Relaxed surfaces of MnTiO3 (R-3)

Miller indices refer to the conventional cell with roughly a = 5.1 Å, c = 14.3 Å. A slab's termination, or an adsorbate's site, needn't be the most stable one. Unless it was free, the lattice is the bulk crystal's, which may come from another functional.

A (0001) slab with OH added as an adsorbate (HMn4O13Ti4, net moment 1 μB), relaxed in r2SCAN with the first 11 atoms held:
22
Lattice="5.1169 0 0 -2.5585 4.4314 0 0 0 23.4761" pbc="T T F"
Mn 0 0 6.629
O 1.896 0.039 7.017
O 4.135 1.622 7.017
O 1.645 2.77 7.017
Ti 0 2.954 7.866
Ti 2.558 1.477 8.314
O 0.885 1.635 9.211
O -1.584 2.847 9.211
O 0.7 4.38 9.211
Mn 0 0 10.161
Mn 0 2.954 10.815
O 1.561 0.133 11.732
O 1.895 3.003 11.728
O 4.223 1.298 11.754
Ti 2.545 1.479 12.62
Ti -0.001 0.012 13.105
O 3.399 0.011 13.875
O 0.947 1.416 13.893
O 3.32 2.939 13.906
Mn -0.027 2.922 14.649
O -0.437 2.194 16.219
H 3.748 1.996 16.365

A (0001) slab with OH added as an adsorbate (HMn4O13Ti4, net moment 1 μB), relaxed in HSE06+D4 with the first 11 atoms held:
22
Lattice="5.1169 0 0 -2.5585 4.4314 0 0 0 23.4761" pbc="T T F"
Mn 0 0 6.629
O 1.896 0.039 7.017
O 4.135 1.622 7.017
O 1.645 2.77 7.017
Ti 0 2.954 7.866
Ti 2.558 1.477 8.314
O 0.885 1.635 9.211
O -1.584 2.847 9.211
O 0.7 4.38 9.211
Mn 0 0 10.161
Mn 0 2.954 10.815
O 1.56 0.153 11.745
O 1.913 2.997 11.745
O 4.209 1.291 11.776
Ti 2.541 1.479 12.623
Ti -0.002 0.013 13.091
O 3.405 0.012 13.856
O 0.949 1.406 13.876
O 3.313 2.952 13.895
Mn -0.03 2.927 14.625
O -0.428 2.194 16.185
H 3.76 2.027 16.361
